Relaxed structures from a DFT study of Ni substituting for Al at the coincidence interface of NiAl(110) with two sheets of graphene

They can include metastable forms and reference structures, such as a clean host or a free molecule. Learned potentials proposed many of the starting structures, and made any amorphous part.

A periodic cell (64 Al and 64 Ni atoms), relaxed in r2SCAN+rVV10:
128
Lattice="11.4287 0 0 0 11.4287 0 0 0 11.4287" pbc="T T T"
Ni 0 -0.001 0
Ni 2.857 0 0.001
Ni 5.714 0 0.001
Ni 8.571 0 0.001
Ni 0 2.857 0
Ni 2.857 2.857 0.001
Ni 5.714 2.857 0.001
Ni 8.572 2.857 0
Ni -0.001 5.715 0
Ni 2.857 5.715 0.001
Ni 5.715 5.715 0.001
Ni 8.572 5.715 0.001
Ni -0.001 8.572 0
Ni 2.856 8.571 0.001
Ni 5.715 8.571 0
Ni 8.571 8.572 0.001
Al 1.428 1.428 1.429
Al 4.285 1.429 1.429
Al 7.143 1.429 1.429
Al 10 1.429 1.429
Al 1.428 4.286 1.429
Al 4.286 4.286 1.429
Al 7.143 4.285 1.429
Al 10 4.286 1.429
Al 1.428 7.143 1.429
Al 4.286 7.143 1.429
Al 7.143 7.143 1.429
Al 10 7.144 1.429
Al 1.428 10 1.429
Al 4.286 10 1.429
Al 7.143 10 1.429
Al 10 10 1.429
Ni -0.001 0 2.858
Ni 2.857 0 2.857
Ni 5.714 0 2.857
Ni 8.571 0 2.857
Ni 0 2.857 2.858
Ni 2.856 2.857 2.857
Ni 5.714 2.857 2.858
Ni 8.572 2.857 2.858
Ni -0.001 5.714 2.858
Ni 2.857 5.715 2.857
Ni 5.715 5.715 2.858
Ni 8.571 5.714 2.857
Ni 0 8.572 2.858
Ni 2.857 8.572 2.857
Ni 5.714 8.571 2.858
Ni 8.571 8.572 2.858
Al 1.428 1.429 4.286
Al 4.285 1.429 4.286
Al 7.143 1.429 4.286
Al 10 1.429 4.287
Al 1.429 4.286 4.286
Al 4.285 4.286 4.286
Al 7.143 4.286 4.286
Al 10 4.286 4.286
Al 1.428 7.143 4.286
Al 4.285 7.143 4.286
Al 7.143 7.143 4.287
Al 10 7.143 4.286
Al 1.428 10 4.286
Al 4.285 10 4.286
Al 7.142 10 4.286
Al 10 10 4.287
Ni 0 0 5.715
Ni 2.857 0 5.714
Ni 5.714 0 5.715
Ni 8.57 0 5.715
Ni 0.001 2.858 5.715
Ni 2.857 2.857 5.715
Ni 5.714 2.858 5.714
Ni 8.571 2.857 5.714
Ni 0 5.714 5.715
Ni 2.857 5.715 5.715
Ni 5.714 5.714 5.715
Ni 8.571 5.714 5.715
Ni 0 8.571 5.715
Ni 2.857 8.572 5.715
Ni 5.714 8.571 5.715
Ni 8.571 8.572 5.715
Al 1.429 1.428 7.144
Al 4.285 1.429 7.143
Al 7.142 1.429 7.143
Al 10 1.429 7.143
Al 1.428 4.286 7.144
Al 4.286 4.286 7.144
Al 7.143 4.286 7.144
Al 10 4.285 7.143
Al 1.428 7.143 7.144
Al 4.285 7.143 7.144
Al 7.143 7.143 7.143
Al 10 7.143 7.143
Al 1.428 10 7.144
Al 4.285 10 7.143
Al 7.142 10 7.144
Al 10 10 7.143
Ni -0.001 0 8.572
Ni 2.858 0 8.572
Ni 5.713 0 8.572
Ni 8.571 0 8.572
Ni -0.001 2.857 8.572
Ni 2.857 2.857 8.572
Ni 5.714 2.857 8.572
Ni 8.572 2.857 8.573
Ni 2.857 5.714 8.572
Ni 5.715 5.714 8.572
Ni 8.571 5.714 8.572
Ni 11.427 5.714 8.572
Ni -0.001 8.572 8.572
Ni 2.857 8.572 8.572
Ni 5.714 8.571 8.572
Ni 8.571 8.572 8.572
Al 1.429 1.429 10.001
Al 4.285 1.429 10.001
Al 7.143 1.428 10.001
Al 10 1.428 10.001
Al 1.428 4.286 10
Al 4.285 4.286 10.001
Al 7.143 4.286 10.001
Al 10 4.286 10.001
Al 1.428 7.143 10.001
Al 4.285 7.143 10.001
Al 7.143 7.143 10
Al 10 7.143 10.001
Al 1.428 10 10
Al 4.285 10 10.001
Al 7.143 10 10
Al 10 10 10

A periodic cell (63 Al and 65 Ni atoms), relaxed in r2SCAN+rVV10:
128
Lattice="11.4287 0 0 0 11.4287 0 0 0 11.4287" pbc="T T T"
Ni 5.707 0.008 0.009
Ni 8.576 0.008 0.008
Ni 5.708 2.849 0.009
Ni 8.577 2.849 0.009
Ni 0.006 5.71 0.008
Ni 2.849 5.709 0.008
Ni 5.715 5.715 -0.001
Ni 8.57 5.715 -0.001
Ni 0.007 8.576 0.008
Ni 2.849 8.577 0.008
Ni 5.714 8.571 -0.001
Ni 8.57 8.571 -0.001
Ni 1.427 1.428 1.429
Al 4.225 1.429 1.429
Al 7.142 1.429 1.429
Al 10.059 1.429 1.429
Al 1.428 4.229 1.429
Al 4.288 4.289 1.429
Al 7.142 4.284 1.43
Al 9.997 4.289 1.429
Al 1.428 7.143 1.429
Al 4.284 7.143 1.429
Al 7.142 7.143 1.429
Al 10 7.143 1.43
Al 4.287 9.997 1.429
Al 7.142 10.002 1.429
Al 9.996 9.997 1.429
Al 1.427 10.057 1.429
Ni 5.707 0.008 2.85
Ni 8.577 0.008 2.85
Ni 8.577 2.849 2.85
Ni 5.707 2.849 2.85
Ni 2.863 2.865 2.863
Ni 11.421 2.867 2.866
Ni 0.007 5.709 2.851
Ni 2.848 5.71 2.85
Ni 5.714 5.715 2.86
Ni 8.57 5.715 2.86
Ni 0.007 8.577 2.851
Ni 2.849 8.576 2.85
Ni 5.714 8.571 2.86
Ni 8.569 8.571 2.859
Ni 2.863 11.419 2.863
Ni 11.419 11.419 2.865
Al 1.428 1.428 4.225
Al 4.286 1.428 4.287
Al 7.142 1.428 4.284
Al 9.998 1.429 4.287
Al 1.428 4.288 4.288
Al 4.28 4.281 4.281
Al 7.142 4.28 4.282
Al 10.004 4.282 4.282
Al 1.427 7.143 4.285
Al 4.28 7.143 4.282
Al 7.142 7.143 4.289
Al 10.004 7.143 4.282
Al 1.428 9.998 4.288
Al 4.28 10.005 4.282
Al 7.142 10.006 4.282
Al 10.003 10.004 4.282
Ni 0.008 0.008 5.708
Ni 2.848 0.009 5.709
Ni 5.713 0 5.715
Ni 8.571 0 5.715
Ni 0.008 2.849 5.708
Ni 2.848 2.849 5.708
Ni 5.713 2.858 5.715
Ni 8.571 2.857 5.715
Ni 2.857 5.714 5.716
Ni 5.71 5.71 5.712
Ni 8.574 5.71 5.713
Ni 11.427 5.714 5.716
Ni 2.857 8.571 5.716
Ni 5.71 8.575 5.712
Ni 8.574 8.576 5.713
Ni 11.427 8.572 5.716
Al 1.428 1.429 7.144
Al 4.282 1.428 7.144
Al 7.142 1.429 7.144
Al 10.002 1.429 7.144
Al 1.428 4.283 7.144
Al 4.279 4.28 7.144
Al 7.142 4.287 7.144
Al 10.004 4.28 7.144
Al 1.428 7.143 7.144
Al 4.287 7.143 7.144
Al 7.142 7.143 7.144
Al 9.997 7.143 7.143
Al 1.427 10.003 7.144
Al 4.279 10.006 7.144
Al 7.142 9.999 7.144
Al 10.005 10.006 7.144
Ni 0.007 0.008 8.579
Ni 2.848 0.008 8.579
Ni 5.713 0 8.572
Ni 8.57 -0.001 8.572
Ni 0.007 2.849 8.579
Ni 2.848 2.849 8.579
Ni 5.713 2.857 8.572
Ni 8.57 2.857 8.572
Ni 2.857 5.714 8.572
Ni 5.71 5.71 8.575
Ni 8.574 5.711 8.575
Ni 11.426 5.715 8.572
Ni 2.857 8.571 8.571
Ni 5.71 8.575 8.575
Ni 8.574 8.575 8.575
Ni 11.427 8.572 8.572
Al 4.286 1.429 10
Al 7.142 1.429 10.003
Al 9.998 1.429 10
Al 1.427 4.288 9.999
Al 4.281 4.282 10.006
Al 7.142 4.28 10.006
Al 10.004 4.281 10.005
Al 1.428 7.143 10.002
Al 4.28 7.143 10.005
Al 7.142 7.143 9.998
Al 10.004 7.143 10.005
Al 1.427 9.998 9.999
Al 4.28 10.004 10.005
Al 7.142 10.006 10.006
Al 10.004 10.005 10.006
Al 1.427 1.429 10.062
Ni 2.865 2.866 11.423
Ni 11.421 2.867 11.424
Ni 2.863 11.419 11.421
Ni 11.42 11.421 11.423

A periodic cell (53 Al, 80 C and 55 Ni atoms), relaxed in r2SCAN+rVV10 with the first 58 atoms held:
188
Lattice="8.5725 0 0 0 12.1234 0 -4.1205 0 20.717" pbc="T T T"
C -2.242 1.199 15.523
C -0.816 1.199 15.523
C 2.044 1.199 15.521
C 3.47 1.199 15.521
C -2.959 2.412 15.52
C -0.099 2.412 15.523
C 1.327 2.412 15.523
C 4.187 2.412 15.52
C -2.242 3.624 15.518
C -0.817 3.624 15.521
C 2.045 3.624 15.52
C 3.47 3.624 15.517
C -2.959 4.836 15.518
C -0.098 4.836 15.52
C 1.327 4.836 15.518
C 4.188 4.836 15.517
C -2.242 6.049 15.521
C -0.816 6.049 15.519
C 2.044 6.049 15.517
C 3.47 6.049 15.518
C -2.959 7.262 15.518
C -0.098 7.261 15.52
C 1.327 7.261 15.518
C 4.188 7.262 15.517
C -2.242 8.473 15.518
C -0.817 8.473 15.521
C 2.045 8.473 15.52
C 3.47 8.473 15.517
C -2.959 9.685 15.52
C -0.099 9.686 15.523
C 1.327 9.686 15.523
C 4.187 9.686 15.52
C -2.242 10.898 15.523
C -0.816 10.898 15.523
C 2.044 10.899 15.521
C 3.47 10.899 15.521
C -2.96 12.11 15.522
C -0.098 12.11 15.523
C 1.327 12.11 15.521
C 4.188 12.11 15.52
Al -2.02 2.006 19.077
Al 0.838 2.009 19.075
Al 3.696 2.007 19.075
Al -2.019 6.049 19.073
Al 0.839 6.049 19.079
Al 3.695 6.049 19.073
Al -2.02 10.091 19.077
Al 0.838 10.088 19.075
Al 3.696 10.09 19.075
Ni -3.449 4.03 19.255
Ni -0.593 4.028 19.253
Ni 2.267 4.027 19.254
Ni -3.449 8.068 19.255
Ni -0.593 8.07 19.253
Ni 2.267 8.07 19.254
Ni -3.45 12.11 19.255
Ni -0.588 12.11 19.254
Ni 2.263 12.11 19.255
Ni 0.673 2.008 0.476
Ni 3.529 2.008 0.476
Ni 6.386 2.008 0.476
Al 2.101 4.028 0.451
Al 4.956 4.027 0.451
Al 7.817 4.027 0.452
Ni 0.67 6.048 0.47
Ni 3.53 6.048 0.47
Ni 6.388 6.048 0.475
Al 2.101 8.068 0.451
Al 4.956 8.069 0.451
Al 7.817 8.069 0.452
Ni 0.673 10.088 0.476
Ni 3.529 10.088 0.476
Ni 6.387 10.088 0.476
Al 2.101 12.11 0.451
Al 4.958 12.11 0.454
Al 7.815 12.11 0.453
Al 2.1 2.01 2.489
Al 4.957 2.006 2.487
Al 7.817 2.006 2.487
Ni 0.678 4.027 2.474
Ni 3.523 4.027 2.474
Ni 6.386 4.025 2.46
Al 2.1 6.047 2.478
Al 4.959 6.048 2.482
Al 7.815 6.047 2.483
Ni 0.678 8.068 2.474
Ni 3.523 8.067 2.474
Ni 6.387 8.07 2.46
Al 2.101 10.084 2.489
Al 4.957 10.088 2.487
Al 7.817 10.089 2.487
Ni 0.675 12.109 2.469
Ni 3.526 12.109 2.469
Ni 6.387 12.109 2.472
Ni 0.68 2.016 4.515
Ni 3.521 2.016 4.516
Ni 6.387 1.998 4.519
Al -0.762 4.022 4.492
Al 4.963 4.022 4.492
Al 2.1 4.07 4.534
Ni 0.653 6.046 4.488
Ni 3.548 6.047 4.488
Ni 6.387 6.046 4.511
Al 2.101 8.023 4.534
Al -0.762 8.071 4.492
Al 4.963 8.071 4.492
Ni 0.68 10.077 4.516
Ni 3.521 10.077 4.515
Ni 6.387 10.095 4.519
Al -0.749 12.108 4.5
Al 2.1 12.108 4.5
Al 4.95 12.108 4.5
Al -0.752 2.015 6.531
Al 2.1 2.003 6.53
Al 4.953 2.015 6.531
Ni 0.664 4.031 6.506
Ni 3.537 4.03 6.507
Ni 6.386 4.033 6.506
Al -0.73 6.046 6.5
Ni 2.1 6.046 6.475
Al 4.931 6.046 6.5
Ni 0.665 8.062 6.506
Ni 3.537 8.061 6.506
Ni 6.388 8.059 6.506
Al -0.752 10.077 6.531
Al 2.101 10.089 6.53
Al 4.953 10.077 6.531
Ni 0.67 12.108 6.509
Ni 3.531 12.108 6.509
Ni 6.387 12.108 6.508
Ni 0.676 2.01 8.447
Ni 3.525 2.01 8.447
Ni 6.386 2.007 8.442
Ni 0.656 6.046 8.39
Ni 3.545 6.045 8.39
Ni 6.387 6.046 8.412
Ni 0.677 10.082 8.447
Ni 3.524 10.082 8.447
Ni 6.387 10.085 8.442
Al -0.754 4.031 8.621
Al 4.956 4.031 8.623
Al 2.1 4.058 8.553
Al 2.101 8.034 8.554
Al -0.755 8.061 8.622
Al 4.956 8.061 8.621
Al -0.755 12.108 8.62
Al 2.101 12.108 8.63
Al 4.956 12.107 8.621
C -1.517 0.015 12.182
C 1.345 0.015 12.177
C 2.77 0.015 12.177
C 5.631 0.015 12.182
C -0.798 1.228 12.181
C 0.626 1.228 12.177
C 3.488 1.228 12.178
C 4.912 1.228 12.181
C -1.517 2.44 12.178
C 1.345 2.44 12.174
C 2.769 2.44 12.174
C 5.632 2.44 12.178
C -0.798 3.652 12.173
C 0.627 3.652 12.171
C 3.488 3.652 12.171
C 4.913 3.652 12.172
C -1.517 4.865 12.173
C 1.345 4.865 12.167
C 2.77 4.865 12.166
C 5.631 4.865 12.173
C -0.798 6.077 12.173
C 0.626 6.077 12.167
C 3.489 6.077 12.167
C 4.912 6.077 12.173
C -1.517 7.289 12.173
C 1.345 7.289 12.167
C 2.77 7.289 12.166
C 5.631 7.289 12.173
C -0.798 8.502 12.173
C 0.627 8.502 12.171
C 3.488 8.502 12.172
C 4.913 8.502 12.172
C -1.517 9.715 12.178
C 1.345 9.714 12.175
C 2.769 9.714 12.175
C 5.632 9.715 12.178
C -0.798 10.926 12.181
C 0.626 10.926 12.178
C 3.488 10.926 12.178
C 4.912 10.926 12.181

A periodic cell (53 Al, 80 C and 55 Ni atoms), relaxed in r2SCAN+rVV10 with the first 58 atoms held:
188
Lattice="8.5725 0 0 0 12.1234 0 -4.1205 0 20.717" pbc="T T T"
C -2.242 1.199 15.523
C -0.816 1.199 15.523
C 2.044 1.199 15.521
C 3.47 1.199 15.521
C -2.959 2.412 15.52
C -0.099 2.412 15.523
C 1.327 2.412 15.523
C 4.187 2.412 15.52
C -2.242 3.624 15.518
C -0.817 3.624 15.521
C 2.045 3.624 15.52
C 3.47 3.624 15.517
C -2.959 4.836 15.518
C -0.098 4.836 15.52
C 1.327 4.836 15.518
C 4.188 4.836 15.517
C -2.242 6.049 15.521
C -0.816 6.049 15.519
C 2.044 6.049 15.517
C 3.47 6.049 15.518
C -2.959 7.262 15.518
C -0.098 7.261 15.52
C 1.327 7.261 15.518
C 4.188 7.262 15.517
C -2.242 8.473 15.518
C -0.817 8.473 15.521
C 2.045 8.473 15.52
C 3.47 8.473 15.517
C -2.959 9.685 15.52
C -0.099 9.686 15.523
C 1.327 9.686 15.523
C 4.187 9.686 15.52
C -2.242 10.898 15.523
C -0.816 10.898 15.523
C 2.044 10.899 15.521
C 3.47 10.899 15.521
C -2.96 12.11 15.522
C -0.098 12.11 15.523
C 1.327 12.11 15.521
C 4.188 12.11 15.52
Al -2.02 2.006 19.077
Al 0.838 2.009 19.075
Al 3.696 2.007 19.075
Al -2.019 6.049 19.073
Al 0.839 6.049 19.079
Al 3.695 6.049 19.073
Al -2.02 10.091 19.077
Al 0.838 10.088 19.075
Al 3.696 10.09 19.075
Ni -3.449 4.03 19.255
Ni -0.593 4.028 19.253
Ni 2.267 4.027 19.254
Ni -3.449 8.068 19.255
Ni -0.593 8.07 19.253
Ni 2.267 8.07 19.254
Ni -3.45 12.11 19.255
Ni -0.588 12.11 19.254
Ni 2.263 12.11 19.255
Ni 0.673 2.007 0.476
Ni 3.529 2.007 0.476
Ni 6.387 2.007 0.476
Al 2.101 4.028 0.452
Al 4.957 4.028 0.452
Al 7.816 4.028 0.453
Ni 0.673 6.05 0.476
Ni 3.527 6.05 0.476
Ni 6.387 6.049 0.476
Al 2.101 8.07 0.452
Al 4.956 8.069 0.451
Al 7.817 8.069 0.452
Ni 0.67 10.09 0.47
Ni 3.531 10.09 0.47
Ni 6.387 10.09 0.475
Al 2.101 12.11 0.451
Al 4.956 12.111 0.453
Al 7.817 12.111 0.452
Al 2.1 2.003 2.489
Al 4.957 2.008 2.487
Al 7.817 2.008 2.487
Ni 0.675 4.028 2.469
Ni 3.526 4.028 2.469
Ni 6.386 4.028 2.471
Al 4.956 6.048 2.487
Al 7.817 6.048 2.487
Al 2.1 6.053 2.489
Ni 0.678 8.07 2.474
Ni 3.523 8.069 2.474
Ni 6.386 8.067 2.46
Al 2.1 10.09 2.478
Al 4.959 10.09 2.483
Al 7.814 10.089 2.482
Ni 0.678 12.11 2.474
Ni 3.523 12.11 2.474
Ni 6.387 12.113 2.461
Ni 0.68 1.997 4.516
Ni 3.521 1.997 4.515
Ni 6.387 2.014 4.519
Al -0.75 4.028 4.499
Al 2.1 4.028 4.5
Al 4.951 4.027 4.499
Ni 6.386 6.041 4.518
Ni 0.68 6.059 4.515
Ni 3.521 6.059 4.516
Al -0.762 8.065 4.492
Al 2.1 8.113 4.535
Al 4.963 8.065 4.492
Ni 0.652 10.089 4.487
Ni 3.549 10.09 4.487
Ni 6.387 10.09 4.512
Al -0.761 12.114 4.493
Al 2.101 12.066 4.534
Al 4.963 12.114 4.493
Al -0.752 1.997 6.531
Al 2.101 2.01 6.53
Al 4.953 1.996 6.531
Ni 0.668 4.028 6.509
Ni 3.532 4.028 6.509
Ni 6.387 4.027 6.507
Al 2.1 6.046 6.532
Al -0.752 6.059 6.53
Al 4.953 6.058 6.53
Ni 0.664 8.074 6.506
Ni 3.536 8.073 6.507
Ni 6.386 8.078 6.507
Al -0.729 10.089 6.501
Ni 2.1 10.088 6.471
Al 4.93 10.09 6.5
Ni 0.667 12.105 6.507
Ni 3.535 12.105 6.507
Ni 6.387 12.101 6.506
Ni 0.676 2.002 8.447
Ni 3.525 2.001 8.446
Ni 6.387 2.007 8.442
Ni 6.387 6.05 8.441
Ni 0.671 6.054 8.448
Ni 3.529 6.054 8.447
Ni 0.663 10.091 8.389
Ni 3.538 10.09 8.388
Ni 6.386 10.088 8.413
Al -0.754 4.027 8.623
Al 2.101 4.03 8.624
Al 4.955 4.027 8.623
Al -0.754 8.078 8.621
Al 2.1 8.097 8.554
Al 4.955 8.077 8.622
Al -0.755 12.103 8.618
Al 2.101 12.081 8.56
Al 4.956 12.103 8.619
C -1.635 0.008 12.175
C 1.227 0.008 12.17
C 2.652 0.008 12.168
C 5.513 0.008 12.175
C -0.916 1.221 12.177
C 0.508 1.221 12.174
C 3.37 1.221 12.174
C 4.794 1.221 12.177
C -1.635 2.432 12.179
C 1.227 2.433 12.177
C 2.651 2.433 12.177
C 5.513 2.432 12.18
C -0.916 3.645 12.178
C 0.508 3.645 12.178
C 3.37 3.645 12.179
C 4.795 3.645 12.178
C -1.635 4.858 12.179
C 1.227 4.858 12.176
C 2.651 4.858 12.176
C 5.513 4.858 12.18
C -0.916 6.07 12.178
C 0.508 6.07 12.173
C 3.371 6.07 12.173
C 4.794 6.07 12.178
C -1.635 7.282 12.175
C 1.227 7.282 12.17
C 2.651 7.282 12.169
C 5.513 7.282 12.175
C -0.916 8.495 12.17
C 0.508 8.495 12.168
C 3.37 8.495 12.169
C 4.795 8.495 12.17
C -1.635 9.707 12.171
C 1.227 9.707 12.167
C 2.651 9.707 12.167
C 5.513 9.707 12.173
C -0.916 10.919 12.173
C 0.508 10.919 12.169
C 3.37 10.919 12.169
C 4.794 10.919 12.173

A periodic cell (53 Al, 80 C and 55 Ni atoms), relaxed in r2SCAN+rVV10 with the first 58 atoms held:
188
Lattice="8.5725 0 0 0 12.1234 0 -4.1205 0 20.717" pbc="T T T"
C -2.242 1.199 15.523
C -0.816 1.199 15.523
C 2.044 1.199 15.521
C 3.47 1.199 15.521
C -2.959 2.412 15.52
C -0.099 2.412 15.523
C 1.327 2.412 15.523
C 4.187 2.412 15.52
C -2.242 3.624 15.518
C -0.817 3.624 15.521
C 2.045 3.624 15.52
C 3.47 3.624 15.517
C -2.959 4.836 15.518
C -0.098 4.836 15.52
C 1.327 4.836 15.518
C 4.188 4.836 15.517
C -2.242 6.049 15.521
C -0.816 6.049 15.519
C 2.044 6.049 15.517
C 3.47 6.049 15.518
C -2.959 7.262 15.518
C -0.098 7.261 15.52
C 1.327 7.261 15.518
C 4.188 7.262 15.517
C -2.242 8.473 15.518
C -0.817 8.473 15.521
C 2.045 8.473 15.52
C 3.47 8.473 15.517
C -2.959 9.685 15.52
C -0.099 9.686 15.523
C 1.327 9.686 15.523
C 4.187 9.686 15.52
C -2.242 10.898 15.523
C -0.816 10.898 15.523
C 2.044 10.899 15.521
C 3.47 10.899 15.521
C -2.96 12.11 15.522
C -0.098 12.11 15.523
C 1.327 12.11 15.521
C 4.188 12.11 15.52
Al -2.02 2.006 19.077
Al 0.838 2.009 19.075
Al 3.696 2.007 19.075
Al -2.019 6.049 19.073
Al 0.839 6.049 19.079
Al 3.695 6.049 19.073
Al -2.02 10.091 19.077
Al 0.838 10.088 19.075
Al 3.696 10.09 19.075
Ni -3.449 4.03 19.255
Ni -0.593 4.028 19.253
Ni 2.267 4.027 19.254
Ni -3.449 8.068 19.255
Ni -0.593 8.07 19.253
Ni 2.267 8.07 19.254
Ni -3.45 12.11 19.255
Ni -0.588 12.11 19.254
Ni 2.263 12.11 19.255
Ni 0.671 2.007 0.476
Ni 3.53 2.007 0.476
Ni 6.388 2.008 0.476
Al 2.099 4.027 0.452
Al 4.96 4.027 0.451
Al 7.816 4.028 0.451
Ni 0.674 6.048 0.47
Ni 3.529 6.048 0.474
Ni 6.386 6.048 0.47
Al 2.099 8.069 0.452
Al 4.96 8.069 0.451
Al 7.816 8.068 0.452
Ni 0.67 10.088 0.476
Ni 3.53 10.088 0.476
Ni 6.388 10.088 0.476
Al 2.101 12.109 0.452
Al 4.958 12.11 0.454
Al 7.815 12.109 0.452
Al 2.099 2.005 2.487
Al 4.96 2.005 2.487
Al 7.816 2.01 2.489
Ni 0.666 4.026 2.474
Ni 3.529 4.024 2.46
Ni 6.393 4.027 2.473
Al 2.102 6.047 2.482
Al 4.957 6.046 2.482
Al 7.816 6.047 2.478
Ni 0.666 8.067 2.474
Ni 3.53 8.07 2.46
Ni 6.393 8.067 2.474
Al 2.099 10.088 2.487
Al 4.96 10.088 2.487
Al 7.816 10.084 2.489
Ni 0.668 12.108 2.469
Ni 3.529 12.108 2.472
Ni 6.39 12.108 2.47
Ni 0.664 2.015 4.516
Ni 3.529 1.998 4.518
Ni 6.395 2.015 4.516
Al 2.105 4.022 4.492
Al 4.954 4.021 4.492
Al -0.757 4.069 4.534
Ni 0.692 6.046 4.487
Ni 3.529 6.046 4.511
Ni 6.367 6.045 4.486
Al -0.757 8.022 4.534
Al 2.105 8.07 4.493
Al 4.954 8.07 4.492
Ni 0.664 10.076 4.515
Ni 3.53 10.094 4.518
Ni 6.395 10.076 4.516
Al -0.757 12.108 4.501
Al 2.093 12.107 4.499
Al 4.965 12.108 4.5
Al -0.757 2.002 6.531
Al 2.096 2.014 6.531
Al 4.963 2.015 6.531
Ni 0.678 4.03 6.507
Ni 3.529 4.033 6.506
Ni 6.38 4.03 6.506
Ni -0.757 6.045 6.471
Al 2.073 6.046 6.501
Al 4.986 6.045 6.5
Ni 0.678 8.06 6.506
Ni 3.531 8.057 6.506
Ni 6.381 8.061 6.507
Al -0.756 10.089 6.531
Al 2.096 10.076 6.531
Al 4.963 10.076 6.531
Ni 0.676 12.107 6.509
Ni 3.529 12.107 6.508
Ni 6.384 12.107 6.509
Ni 0.671 2.009 8.447
Ni 3.527 2.004 8.443
Ni 6.39 2.011 8.446
Ni 0.68 6.045 8.389
Ni 3.532 6.045 8.414
Ni 6.376 6.046 8.387
Ni 0.671 10.082 8.447
Ni 3.529 10.086 8.443
Ni 6.39 10.079 8.446
Al 2.098 4.034 8.618
Al 4.961 4.031 8.62
Al -0.757 4.053 8.558
Al -0.757 8.037 8.558
Al 2.098 8.057 8.617
Al 4.961 8.059 8.622
Al -0.758 12.107 8.625
Al 2.098 12.107 8.625
Al 4.962 12.107 8.621
C -0.865 1.195 12.181
C 0.559 1.195 12.179
C 3.421 1.195 12.18
C 4.845 1.195 12.182
C -1.584 2.406 12.177
C 1.278 2.407 12.177
C 2.702 2.407 12.177
C 5.564 2.406 12.179
C -0.866 3.619 12.171
C 0.559 3.619 12.172
C 3.421 3.619 12.174
C 4.846 3.619 12.173
C -1.584 4.832 12.169
C 1.278 4.832 12.169
C 2.702 4.832 12.169
C 5.564 4.832 12.172
C -0.865 6.044 12.169
C 0.559 6.044 12.166
C 3.422 6.044 12.169
C 4.845 6.044 12.173
C -1.584 7.256 12.17
C 1.278 7.256 12.169
C 2.702 7.256 12.169
C 5.564 7.256 12.172
C -0.866 8.469 12.171
C 0.559 8.469 12.172
C 3.421 8.469 12.174
C 4.846 8.469 12.173
C -1.584 9.681 12.177
C 1.278 9.681 12.177
C 2.702 9.681 12.177
C 5.564 9.681 12.179
C -0.865 10.893 12.181
C 0.559 10.893 12.179
C 3.421 10.893 12.18
C 4.845 10.893 12.182
C -1.584 12.105 12.182
C 1.277 12.105 12.179
C 2.702 12.105 12.178
C 5.564 12.105 12.182
